Relaxed structures from a DFT study of interstitial Cu at the inversion domain boundary of the type IDB* on (10-10) in ZnO (P63mc)

They can include metastable forms and reference structures, such as a clean host or a free molecule. Learned potentials proposed many of the starting structures, and made any amorphous part.

A guest at one site (CuO144Zn144, charge +1), relaxed in r2SCAN:
289
Lattice="9.7068 0 0 0 10.4233 0 0 0 33.7427" pbc="T T T"
O 6.468 3.201 0.836
Zn 3.235 5.174 0.846
Zn 6.468 5.177 0.836
Zn 9.7 5.174 0.846
Zn 3.233 10.382 0.85
Zn 6.468 10.384 0.846
Zn 9.702 10.382 0.85
O 3.235 3.196 0.854
O 9.7 3.196 0.854
O 3.232 8.407 0.866
O 6.468 8.409 0.864
O 9.703 8.407 0.866
Zn 1.614 2.557 1.749
Zn 4.86 2.56 1.748
Zn 8.075 2.56 1.748
O 1.614 0.582 1.799
O 4.851 0.584 1.8
O 8.085 0.584 1.8
O 1.614 5.794 1.79
O 4.854 5.802 1.789
O 8.081 5.802 1.789
Zn 1.614 7.77 1.775
Zn 4.851 7.778 1.779
Zn 8.084 7.778 1.779
O 1.614 3.169 3.64
O 4.877 3.191 3.627
O 8.059 3.191 3.627
Zn 1.614 5.149 3.636
Zn 4.869 5.168 3.637
Zn 8.066 5.168 3.637
Zn 1.614 10.362 3.648
O 1.614 8.388 3.662
O 4.851 8.393 3.668
O 8.084 8.393 3.668
Zn 4.86 10.369 3.651
Zn 8.075 10.369 3.651
Zn 3.266 2.531 4.481
Zn 9.669 2.531 4.481
O 3.231 0.559 4.605
O 6.468 0.574 4.612
O 9.704 0.559 4.606
Zn 6.468 2.549 4.578
O 3.236 5.778 4.574
O 6.468 5.789 4.618
O 9.699 5.778 4.574
Zn 3.231 7.753 4.565
Zn 6.468 7.765 4.587
Zn 9.704 7.753 4.565
O 3.255 3.164 6.376
O 9.68 3.164 6.376
Zn 3.286 5.171 6.418
Zn 9.649 5.171 6.418
O 6.468 3.19 6.457
Zn 6.468 5.169 6.489
O 0.001 8.35 6.466
O 3.228 8.35 6.466
O 6.468 8.407 6.468
Zn 3.285 10.316 6.455
Zn 9.65 10.316 6.455
Zn 6.468 10.391 6.486
Zn 1.614 2.322 6.96
O 1.614 0.46 7.381
O 4.844 0.57 7.405
O 8.091 0.57 7.405
Zn 4.847 2.599 7.364
Zn 8.088 2.599 7.364
O 1.614 5.77 7.37
O 4.846 5.765 7.417
O 8.089 5.765 7.417
Zn 1.614 7.813 7.41
Zn 4.861 7.797 7.38
Zn 8.074 7.797 7.38
Cu 1.614 4.23 8.376
Zn 1.614 0.646 9.343
O 4.846 2.694 9.336
O 8.089 2.694 9.336
O 4.844 7.888 9.348
O 8.091 7.889 9.348
Zn 4.861 0.662 9.373
Zn 8.074 0.662 9.373
O 1.614 2.689 9.382
Zn 4.847 5.859 9.389
Zn 8.088 5.859 9.389
O 1.614 7.999 9.372
Zn 1.614 6.137 9.795
O 0.001 0.108 10.287
O 3.228 0.108 10.287
O 6.468 0.052 10.285
Zn 3.286 3.288 10.335
Zn 6.468 3.289 10.264
Zn 9.649 3.288 10.335
O 6.468 5.269 10.296
Zn 6.468 8.491 10.267
Zn 3.285 8.566 10.298
Zn 9.65 8.566 10.298
O 3.255 5.294 10.377
O 9.68 5.294 10.377
O 6.468 2.67 12.135
O 3.231 7.899 12.147
O 6.468 7.884 12.141
O 9.704 7.899 12.147
Zn 3.231 0.705 12.188
Zn 6.468 0.694 12.166
Zn 9.704 0.705 12.188
O 3.236 2.68 12.179
O 9.699 2.68 12.179
Zn 6.468 5.909 12.175
Zn 3.266 5.927 12.272
Zn 9.669 5.927 12.272
O 1.614 0.071 13.09
O 4.851 0.065 13.085
O 8.084 0.065 13.085
Zn 1.614 3.309 13.117
Zn 4.869 3.29 13.116
Zn 8.066 3.29 13.116
O 1.614 5.289 13.113
O 4.877 5.268 13.126
O 8.058 5.268 13.126
Zn 1.614 8.52 13.105
Zn 4.86 8.513 13.102
Zn 8.075 8.513 13.102
Zn 1.614 0.688 14.978
Zn 4.851 0.681 14.974
Zn 8.084 0.681 14.974
O 1.614 2.665 14.963
O 4.854 2.657 14.964
O 8.081 2.657 14.964
Zn 1.614 5.901 15.004
Zn 4.86 5.898 15.005
Zn 8.075 5.898 15.005
O 1.614 7.877 14.954
O 4.851 7.874 14.953
O 8.085 7.874 14.953
O 6.468 0.049 15.889
O 3.232 0.052 15.887
O 9.703 0.052 15.887
Zn 3.235 3.284 15.907
Zn 6.468 3.281 15.917
Zn 9.7 3.284 15.907
O 3.235 5.262 15.899
O 6.468 5.257 15.917
O 9.7 5.262 15.899
Zn 3.233 8.499 15.903
Zn 6.468 8.497 15.907
Zn 9.702 8.499 15.903
Zn 3.232 0.672 17.769
Zn 6.468 0.669 17.772
Zn 9.703 0.672 17.769
O 3.233 2.648 17.759
O 6.468 2.645 17.766
O 9.703 2.648 17.759
Zn 3.233 5.884 17.781
Zn 6.468 5.885 17.793
Zn 9.702 5.884 17.781
O 3.232 7.861 17.755
O 6.468 7.861 17.758
O 9.703 7.861 17.755
O 1.614 0.04 18.685
O 4.849 0.039 18.687
O 8.086 0.039 18.687
Zn 1.614 3.274 18.699
Zn 4.849 3.274 18.703
Zn 8.086 3.274 18.703
O 1.614 5.251 18.692
O 4.847 5.25 18.698
O 8.088 5.25 18.698
Zn 1.614 8.487 18.697
Zn 4.849 8.487 18.699
Zn 8.087 8.487 18.699
Zn 1.614 0.663 20.564
Zn 4.85 0.663 20.566
Zn 8.086 0.663 20.566
O 1.614 2.64 20.556
O 4.849 2.64 20.559
O 8.086 2.64 20.559
Zn 1.614 5.875 20.569
Zn 4.849 5.876 20.574
Zn 8.086 5.876 20.574
O 1.614 7.853 20.554
O 4.849 7.853 20.556
O 8.086 7.853 20.556
O 3.231 0.034 21.484
O 6.468 0.034 21.484
O 9.704 0.034 21.484
Zn 3.231 3.272 21.487
Zn 6.468 3.272 21.487
Zn 9.704 3.272 21.487
O 3.231 5.245 21.488
O 6.468 5.246 21.489
O 9.705 5.245 21.488
Zn 3.231 8.485 21.485
Zn 6.468 8.485 21.486
Zn 9.704 8.485 21.485
O 3.232 2.632 23.35
O 9.703 2.632 23.35
O 3.232 7.845 23.349
O 6.468 7.845 23.349
O 9.703 7.845 23.349
Zn 3.232 0.653 23.365
Zn 6.468 0.654 23.365
Zn 9.703 0.653 23.365
O 6.468 2.632 23.35
Zn 3.232 5.866 23.368
Zn 6.468 5.866 23.369
Zn 9.704 5.866 23.368
O 1.614 0.049 24.269
O 4.85 0.049 24.269
O 8.086 0.049 24.269
Zn 1.614 3.233 24.259
Zn 4.849 3.233 24.259
Zn 8.086 3.233 24.259
O 1.614 5.261 24.271
O 4.849 5.261 24.271
O 8.086 5.261 24.271
Zn 1.614 8.445 24.26
Zn 4.85 8.445 24.26
Zn 8.086 8.445 24.26
Zn 1.614 0.014 26.236
Zn 4.85 0.014 26.236
Zn 8.085 0.014 26.236
O 1.614 3.197 26.225
O 4.849 3.197 26.225
O 8.086 3.197 26.225
Zn 1.614 5.225 26.237
Zn 4.849 5.225 26.237
Zn 8.086 5.225 26.237
O 1.614 8.409 26.226
O 4.85 8.409 26.226
O 8.085 8.409 26.226
O 3.232 0.613 27.147
O 6.468 0.613 27.146
O 9.703 0.613 27.147
Zn 3.231 2.592 27.127
Zn 6.468 2.592 27.127
Zn 9.704 2.592 27.127
O 3.232 5.826 27.146
O 6.468 5.826 27.145
O 9.703 5.826 27.146
Zn 3.232 7.805 27.131
Zn 6.468 7.805 27.13
Zn 9.703 7.805 27.131
O 3.23 3.213 29.007
O 6.468 3.213 29.007
O 9.705 3.213 29.007
Zn 3.231 5.186 29.009
Zn 6.468 5.186 29.009
Zn 9.704 5.186 29.009
O 3.231 8.424 29.012
O 6.468 8.424 29.011
O 9.704 8.424 29.012
Zn 3.231 10.397 29.01
Zn 6.468 10.397 29.01
Zn 9.704 10.397 29.01
O 1.614 0.606 29.942
O 4.849 0.606 29.94
O 8.086 0.606 29.94
Zn 1.614 2.583 29.926
Zn 4.849 2.583 29.922
Zn 8.086 2.583 29.922
O 1.614 5.818 29.94
O 4.849 5.819 29.937
O 8.086 5.819 29.937
Zn 1.614 7.795 29.932
Zn 4.85 7.795 29.93
Zn 8.085 7.795 29.93
O 1.614 3.207 31.804
O 4.847 3.208 31.798
O 8.088 3.208 31.798
Zn 1.614 5.184 31.797
Zn 4.849 5.185 31.793
Zn 8.086 5.185 31.793
O 1.614 8.418 31.81
O 4.849 8.419 31.808
O 8.086 8.419 31.808
Zn 1.614 10.394 31.799
Zn 4.849 10.394 31.796
Zn 8.087 10.394 31.796
O 3.232 0.597 32.741
O 6.468 0.597 32.738
O 9.703 0.598 32.741
Zn 3.233 2.574 32.715
Zn 6.468 2.573 32.703
Zn 9.702 2.574 32.715
O 3.233 5.81 32.737
O 6.468 5.813 32.729
O 9.703 5.81 32.737
Zn 3.232 7.787 32.726
Zn 6.468 7.789 32.724
Zn 9.703 7.787 32.726

A guest at one site (CuO144Zn144, charge +1), relaxed in r2SCAN:
289
Lattice="9.7068 0 0 0 10.4233 0 0 0 33.7427" pbc="T T T"
Zn 6.502 0.004 0.846
Zn 0.023 5.218 0.849
Zn 3.257 5.218 0.847
Zn 6.497 5.219 0.846
Zn 0.028 0.003 0.85
Zn 3.265 0.004 0.851
O 0.024 3.241 0.861
O 3.254 3.24 0.858
O 6.503 3.242 0.854
O 0.026 8.451 0.868
O 3.26 8.452 0.868
O 6.5 8.452 0.865
Zn 4.88 2.608 1.749
O 1.646 0.633 1.796
O 4.886 0.632 1.796
O 8.116 0.635 1.798
Zn 1.639 2.61 1.774
Zn 8.115 2.612 1.774
O 1.64 5.843 1.797
O 4.877 5.848 1.785
O 8.113 5.843 1.797
Zn 1.643 7.82 1.782
Zn 4.881 7.824 1.778
Zn 8.114 7.819 1.782
Zn 1.662 0.001 3.644
Zn 4.904 0.003 3.647
Zn 8.125 0.001 3.643
O 4.889 3.242 3.628
Zn 1.642 5.207 3.646
Zn 4.882 5.22 3.635
Zn 8.113 5.212 3.649
O 1.639 3.228 3.665
O 8.117 3.234 3.663
O 1.646 8.449 3.669
O 4.888 8.453 3.664
O 8.124 8.45 3.667
Zn 3.28 2.599 4.522
Zn 6.489 2.596 4.539
O 0.039 0.624 4.598
O 3.282 0.628 4.592
O 6.519 0.624 4.619
Zn 0.021 2.602 4.579
O 0.025 5.829 4.599
O 3.262 5.841 4.58
O 6.495 5.857 4.582
Zn 0.031 7.797 4.565
Zn 3.27 7.813 4.565
Zn 6.504 7.832 4.581
O 3.324 3.267 6.4
O 6.423 3.273 6.409
Zn 3.271 5.258 6.447
Zn 6.46 5.266 6.44
Zn 0.063 10.353 6.407
Zn 3.333 10.4 6.436
Zn 6.545 0.011 6.481
O 0.022 3.243 6.469
Zn 0.03 5.238 6.466
O 0.025 8.403 6.471
O 3.278 8.428 6.458
O 6.516 8.455 6.477
Zn 1.767 2.699 7.278
O 1.711 0.56 7.389
O 4.921 0.596 7.405
Zn 4.875 2.621 7.385
Zn 7.987 2.848 7.361
O 1.648 5.803 7.4
O 4.869 5.823 7.401
O 8.096 5.763 7.406
Zn 1.666 7.835 7.374
Zn 4.895 7.85 7.388
Zn 8.114 7.807 7.388
O 8.175 0.635 7.452
Cu 0 1.624 8.378
O 1.532 2.612 9.302
O 4.786 2.65 9.348
O 1.611 7.907 9.347
Zn 1.72 0.396 9.391
Zn 4.832 0.625 9.368
O 7.997 2.686 9.364
Zn 4.813 5.819 9.365
Zn 8.041 5.834 9.379
Zn 1.593 5.862 9.366
O 4.839 7.846 9.353
O 8.059 7.866 9.354
Zn 7.939 0.546 9.475
O 9.686 0.003 10.284
Zn 3.163 3.235 10.272
Zn 6.375 3.269 10.317
Zn 9.644 3.317 10.347
O 3.191 5.214 10.276
O 6.43 5.241 10.295
O 9.683 5.267 10.283
Zn 3.248 8.403 10.314
Zn 6.436 8.411 10.307
Zn 9.677 8.431 10.287
O 3.285 10.397 10.344
O 6.383 10.403 10.353
O 3.188 2.622 12.134
Zn 6.427 0.647 12.231
Zn 9.686 0.645 12.174
Zn 3.218 0.65 12.215
O 6.425 2.619 12.162
O 9.668 2.622 12.155
Zn 3.203 5.837 12.172
Zn 6.437 5.856 12.188
Zn 9.677 5.872 12.189
O 3.212 7.812 12.171
O 6.445 7.828 12.173
O 9.682 7.841 12.155
O 1.59 0.013 13.091
O 4.819 0.004 13.126
O 8.068 0.018 13.089
Zn 1.582 3.245 13.11
Zn 4.803 3.243 13.107
Zn 8.045 3.245 13.11
O 1.583 5.219 13.086
O 4.819 5.217 13.09
O 8.061 5.221 13.084
Zn 4.826 8.449 13.118
Zn 1.595 8.457 13.105
Zn 8.065 8.463 13.107
Zn 1.592 0.634 14.98
Zn 4.827 0.638 15.004
Zn 8.068 0.637 14.979
O 1.591 2.611 14.956
O 4.822 2.614 14.957
O 8.062 2.613 14.957
Zn 1.593 5.85 14.972
Zn 4.826 5.846 14.975
Zn 8.064 5.85 14.972
O 1.595 7.826 14.956
O 4.83 7.821 14.968
O 8.068 7.826 14.956
O 3.205 0.005 15.899
O 6.453 0.006 15.895
O 9.683 0.005 15.892
Zn 3.206 3.242 15.907
Zn 6.443 3.242 15.902
Zn 9.68 3.243 15.903
O 3.208 5.218 15.888
O 6.447 5.218 15.885
O 9.682 5.219 15.885
Zn 3.21 8.451 15.908
Zn 6.451 8.451 15.906
Zn 9.684 8.452 15.905
Zn 3.215 0.636 17.778
Zn 6.455 0.636 17.775
Zn 9.689 0.636 17.772
O 3.216 2.613 17.759
O 6.452 2.613 17.756
O 9.688 2.613 17.756
Zn 3.216 5.847 17.769
Zn 6.453 5.847 17.766
Zn 9.688 5.847 17.766
O 3.217 7.824 17.761
O 6.455 7.824 17.76
O 9.69 7.824 17.758
O 1.597 0.007 18.692
O 4.836 0.008 18.689
O 8.072 0.008 18.691
Zn 1.598 3.244 18.699
Zn 4.835 3.243 18.697
Zn 8.07 3.243 18.696
O 1.598 5.22 18.686
O 4.835 5.22 18.685
O 8.07 5.22 18.685
Zn 1.599 8.454 18.7
Zn 4.837 8.454 18.698
Zn 8.073 8.454 18.699
Zn 1.605 0.641 20.567
Zn 4.842 0.64 20.565
Zn 8.078 0.641 20.566
O 1.606 2.618 20.557
O 4.842 2.618 20.556
O 8.078 2.618 20.555
Zn 1.606 5.852 20.563
Zn 4.842 5.852 20.562
Zn 8.077 5.852 20.561
O 1.607 7.829 20.559
O 4.843 7.83 20.557
O 8.078 7.829 20.558
O 3.224 0.015 21.485
O 6.46 0.015 21.485
O 9.695 0.015 21.487
Zn 3.224 3.254 21.485
Zn 6.46 3.254 21.485
Zn 9.695 3.254 21.485
O 3.224 5.227 21.483
O 6.459 5.227 21.483
O 9.695 5.227 21.483
Zn 3.225 8.465 21.486
Zn 6.46 8.465 21.486
Zn 9.696 8.465 21.487
Zn 3.231 0.644 23.364
Zn 6.466 0.644 23.364
Zn 9.702 0.644 23.365
O 3.231 2.623 23.351
O 6.467 2.623 23.351
O 9.702 2.623 23.351
Zn 3.231 5.856 23.361
Zn 6.466 5.856 23.361
Zn 9.701 5.856 23.362
O 3.232 7.835 23.352
O 6.467 7.835 23.352
O 9.702 7.835 23.353
O 1.613 0.043 24.269
O 4.848 0.043 24.269
O 8.084 0.043 24.269
Zn 1.613 3.228 24.26
Zn 4.849 3.228 24.26
Zn 8.084 3.228 24.261
O 1.613 5.255 24.266
O 4.848 5.255 24.267
O 8.084 5.255 24.267
Zn 1.614 8.439 24.262
Zn 4.849 8.439 24.262
Zn 8.084 8.439 24.263
Zn 1.623 0.018 26.236
Zn 4.858 0.019 26.236
Zn 8.094 0.019 26.236
O 1.624 3.203 26.227
O 4.859 3.203 26.227
O 8.094 3.203 26.227
Zn 1.623 5.231 26.233
Zn 4.858 5.231 26.234
Zn 8.094 5.231 26.234
O 1.624 8.414 26.229
O 4.859 8.414 26.229
O 8.095 8.414 26.23
O 0.005 0.623 27.145
O 3.241 0.623 27.145
O 6.476 0.623 27.145
Zn 0.006 2.602 27.131
Zn 3.241 2.602 27.132
Zn 6.477 2.602 27.132
O 0.005 5.834 27.143
O 3.24 5.834 27.144
O 6.476 5.834 27.144
Zn 0.006 7.813 27.134
Zn 3.241 7.813 27.135
Zn 6.477 7.813 27.135
O 0.013 3.231 29.009
O 3.248 3.231 29.011
O 6.483 3.231 29.011
Zn 0.012 5.204 29.009
Zn 3.247 5.204 29.01
Zn 6.482 5.204 29.01
O 0.013 8.442 29.013
O 3.248 8.442 29.013
O 6.483 8.442 29.014
Zn 0.013 10.415 29.011
Zn 3.247 10.415 29.011
Zn 6.483 10.416 29.011
O 1.63 0.628 29.941
O 4.865 0.628 29.94
O 8.101 0.628 29.939
Zn 1.63 2.605 29.93
Zn 4.865 2.606 29.931
Zn 8.102 2.606 29.929
O 1.629 5.84 29.938
O 4.865 5.84 29.939
O 8.101 5.84 29.937
Zn 1.63 7.818 29.935
Zn 4.866 7.817 29.935
Zn 8.102 7.818 29.933
Zn 1.637 0.003 31.8
Zn 4.872 0.003 31.799
Zn 8.11 0.003 31.797
O 1.635 3.238 31.805
O 4.872 3.238 31.807
O 8.11 3.239 31.804
Zn 1.635 5.215 31.797
Zn 4.871 5.215 31.798
Zn 8.108 5.215 31.796
O 1.637 8.45 31.811
O 4.872 8.45 31.811
O 8.109 8.45 31.81
O 0.019 0.633 32.74
O 3.255 0.633 32.74
O 6.491 0.633 32.737
Zn 0.019 2.61 32.724
Zn 3.252 2.61 32.721
Zn 6.493 2.61 32.718
O 0.018 5.846 32.738
O 3.252 5.846 32.737
O 6.49 5.846 32.735
Zn 0.019 7.823 32.73
Zn 3.255 7.822 32.73
Zn 6.491 7.822 32.727

A guest at one site (CuO144Zn144, charge +1), relaxed in r2SCAN:
289
Lattice="9.7068 0 0 0 10.4233 0 0 0 33.7427" pbc="T T T"
O 0 3.21 0.874
O 3.236 3.21 0.874
O 6.471 3.21 0.874
Zn 0 5.187 0.873
Zn 3.236 5.187 0.873
Zn 6.471 5.187 0.873
O 0 8.422 0.875
O 3.236 8.422 0.875
O 6.471 8.422 0.875
Zn 0 10.398 0.872
Zn 3.236 10.398 0.872
Zn 6.471 10.399 0.872
O 1.618 0.603 1.804
O 4.853 0.603 1.803
O 8.089 0.603 1.803
Zn 1.618 2.58 1.799
Zn 4.853 2.58 1.799
Zn 8.089 2.58 1.799
O 1.618 5.815 1.805
O 4.853 5.815 1.805
O 8.089 5.815 1.805
Zn 1.618 7.791 1.8
Zn 4.853 7.791 1.8
Zn 8.089 7.791 1.8
O 1.618 3.206 3.67
O 4.853 3.206 3.671
O 8.09 3.206 3.671
Zn 1.618 5.183 3.667
Zn 4.853 5.183 3.667
Zn 8.09 5.183 3.667
O 1.618 8.417 3.672
O 4.853 8.417 3.672
O 8.09 8.417 3.672
Zn 1.618 10.394 3.665
Zn 4.853 10.394 3.665
Zn 8.09 10.394 3.665
O 0 0.596 4.6
O 3.236 0.596 4.6
O 6.471 0.596 4.598
Zn 0.001 2.569 4.584
Zn 3.235 2.569 4.584
Zn 6.471 2.57 4.582
O 0 5.808 4.603
O 3.236 5.808 4.603
O 6.471 5.807 4.602
Zn 0 7.781 4.587
Zn 3.236 7.781 4.587
Zn 6.471 7.781 4.585
O 0.001 3.203 6.462
O 3.234 3.203 6.462
O 6.471 3.203 6.461
Zn 0.001 5.181 6.469
Zn 3.235 5.181 6.469
Zn 6.471 5.181 6.468
O 0.001 8.412 6.466
O 3.235 8.412 6.466
O 6.471 8.412 6.464
Zn 0.001 10.391 6.465
Zn 3.235 10.391 6.465
Zn 6.471 10.39 6.461
O 1.618 0.57 7.383
O 4.855 0.57 7.381
O 8.088 0.57 7.381
Zn 1.618 2.596 7.357
Zn 4.853 2.596 7.352
Zn 8.089 2.596 7.352
O 1.618 5.782 7.392
O 4.853 5.781 7.389
O 8.089 5.781 7.389
Zn 1.618 7.809 7.364
Zn 4.854 7.808 7.361
Zn 8.089 7.808 7.361
Zn 1.618 0.608 9.337
Zn 4.858 0.609 9.334
Zn 8.085 0.609 9.334
O 1.618 2.639 9.339
O 4.853 2.64 9.332
O 8.089 2.64 9.332
Zn 1.618 5.825 9.346
Zn 4.854 5.825 9.344
Zn 8.089 5.825 9.344
O 1.618 7.852 9.345
O 4.855 7.852 9.341
O 8.088 7.852 9.341
Zn 3.238 3.252 10.218
Zn 6.471 3.252 10.215
Zn 9.704 3.252 10.218
Zn 3.238 8.461 10.231
Zn 6.471 8.461 10.234
Zn 9.705 8.461 10.231
O 3.239 0.017 10.258
O 6.471 0.017 10.267
O 9.704 0.017 10.258
O 0 5.23 10.273
O 3.236 5.23 10.273
O 6.471 5.231 10.272
Zn 3.25 0.674 12.101
Zn 6.471 0.668 12.117
Zn 9.692 0.674 12.101
O 3.241 2.647 12.121
O 6.471 2.641 12.108
O 9.702 2.647 12.121
Zn 3.242 5.883 12.122
Zn 6.471 5.887 12.12
Zn 9.701 5.883 12.122
O 3.244 7.854 12.129
O 6.471 7.859 12.133
O 9.699 7.854 12.129
O 1.618 0.031 13.016
Zn 1.618 3.293 12.99
Zn 4.866 3.283 13.014
Zn 8.077 3.283 13.014
Zn 1.618 8.47 13.023
Zn 4.856 8.498 13.042
Zn 8.087 8.498 13.042
O 4.852 0.052 13.067
O 8.09 0.052 13.067
O 1.618 5.264 13.073
O 4.856 5.259 13.075
O 8.087 5.259 13.075
Zn 1.618 0.582 14.849
Zn 4.859 0.674 14.924
Zn 8.084 0.674 14.924
O 1.618 2.673 14.89
O 4.884 2.655 14.903
O 8.059 2.655 14.903
Zn 1.618 5.928 14.915
Zn 4.881 5.935 14.914
Zn 8.061 5.935 14.914
O 1.618 7.903 14.928
O 4.861 7.899 14.933
O 8.082 7.899 14.933
Zn 3.364 3.413 15.782
Zn 9.579 3.413 15.782
O 3.239 0.061 15.878
O 6.471 0.073 15.885
O 9.704 0.061 15.878
Zn 6.471 3.295 15.872
O 3.244 5.333 15.874
O 6.471 5.27 15.876
O 9.699 5.333 15.874
Zn 3.242 8.491 15.869
Zn 6.471 8.519 15.879
Zn 9.701 8.491 15.869
Cu 1.618 2.092 16.809
O 6.471 2.667 17.739
Zn 6.471 5.892 17.748
O 3.241 7.899 17.748
O 6.471 7.867 17.737
O 9.701 7.899 17.748
Zn 3.302 0.582 17.795
Zn 9.641 0.582 17.795
Zn 6.471 0.69 17.752
O 3.273 2.674 17.762
O 9.67 2.674 17.762
Zn 3.249 5.923 17.761
Zn 9.694 5.923 17.761
O 4.89 0.034 18.719
O 8.053 0.034 18.719
O 1.618 0.054 18.696
Zn 4.89 3.301 18.723
Zn 8.053 3.301 18.723
O 1.618 5.324 18.696
O 4.853 5.271 18.687
O 8.089 5.271 18.687
Zn 1.618 8.485 18.701
Zn 4.872 8.473 18.707
Zn 8.07 8.473 18.707
Zn 1.618 3.404 18.85
Zn 1.618 0.661 20.587
Zn 4.863 0.67 20.599
Zn 8.08 0.67 20.599
O 1.618 2.643 20.602
O 4.856 2.649 20.563
O 8.087 2.649 20.563
Zn 1.618 5.917 20.609
Zn 4.855 5.88 20.58
Zn 8.087 5.88 20.58
O 1.618 7.882 20.562
O 4.855 7.855 20.562
O 8.088 7.855 20.562
O 3.238 0.042 21.495
O 6.471 0.032 21.51
O 9.705 0.042 21.495
Zn 3.253 3.276 21.53
Zn 6.471 3.274 21.518
Zn 9.69 3.276 21.53
O 0.001 5.247 21.49
O 3.235 5.247 21.49
O 6.471 5.245 21.491
Zn 3.243 8.493 21.506
Zn 6.471 8.482 21.509
Zn 9.699 8.493 21.506
Zn 0 0.639 23.396
Zn 3.236 0.639 23.396
Zn 6.471 0.639 23.404
O 3.239 2.619 23.369
O 6.471 2.619 23.362
O 9.704 2.619 23.369
Zn 3.238 5.855 23.392
Zn 6.471 5.852 23.39
Zn 9.705 5.855 23.392
O -0.001 7.833 23.353
O 3.236 7.833 23.353
O 6.471 7.831 23.359
O 1.618 0.03 24.282
O 4.852 0.03 24.287
O 8.091 0.03 24.287
Zn 1.618 3.215 24.288
Zn 4.857 3.213 24.292
Zn 8.086 3.213 24.292
O 1.618 5.244 24.279
O 4.854 5.243 24.281
O 8.089 5.243 24.281
Zn 1.618 8.425 24.28
Zn 4.853 8.424 24.284
Zn 8.089 8.424 24.284
O 1.618 3.178 26.241
O 4.854 3.178 26.244
O 8.088 3.178 26.244
O 1.618 8.386 26.235
O 4.853 8.386 26.238
O 8.089 8.386 26.238
Zn 1.618 5.205 26.261
Zn 4.854 5.205 26.263
Zn 8.089 5.205 26.263
Zn 1.618 10.413 26.263
Zn 4.853 10.412 26.267
Zn 8.09 10.412 26.267
O 0.001 0.596 27.159
O 3.235 0.596 27.159
O 6.471 0.595 27.16
Zn 0.001 2.574 27.159
Zn 3.235 2.574 27.159
Zn 6.471 2.573 27.162
O 0.001 5.808 27.158
O 3.235 5.808 27.158
O 6.471 5.808 27.159
Zn 0.001 7.786 27.158
Zn 3.235 7.786 27.158
Zn 6.471 7.786 27.158
O 0 3.202 29.024
O 3.236 3.202 29.024
O 6.471 3.202 29.026
Zn 0 5.175 29.037
Zn 3.236 5.175 29.037
Zn 6.471 5.175 29.038
O 0 8.414 29.022
O 3.235 8.414 29.022
O 6.471 8.413 29.023
Zn 0.001 10.387 29.039
Zn 3.235 10.387 29.039
Zn 6.471 10.387 29.039
O 1.618 0.6 29.952
O 4.853 0.6 29.952
O 8.089 0.6 29.952
Zn 1.618 2.577 29.959
Zn 4.853 2.577 29.959
Zn 8.09 2.577 29.959
O 1.618 5.811 29.952
O 4.853 5.811 29.952
O 8.089 5.811 29.952
Zn 1.618 7.788 29.958
Zn 4.853 7.789 29.958
Zn 8.089 7.789 29.958
O 1.618 3.209 31.82
O 4.853 3.209 31.821
O 8.089 3.209 31.821
Zn 1.618 5.186 31.824
Zn 4.853 5.186 31.824
Zn 8.089 5.186 31.824
O 1.618 8.42 31.82
O 4.853 8.42 31.82
O 8.089 8.42 31.82
Zn 1.618 10.397 31.824
Zn 4.853 10.397 31.824
Zn 8.089 10.397 31.824
O 0 0.604 32.749
O 3.236 0.604 32.749
O 6.471 0.604 32.749
O 0 5.816 32.75
O 3.236 5.816 32.75
O 6.471 5.816 32.75
Zn 0 2.581 32.751
Zn 3.236 2.581 32.751
Zn 6.471 2.581 32.751
Zn 0 7.793 32.751
Zn 3.236 7.793 32.751
Zn 6.471 7.793 32.751
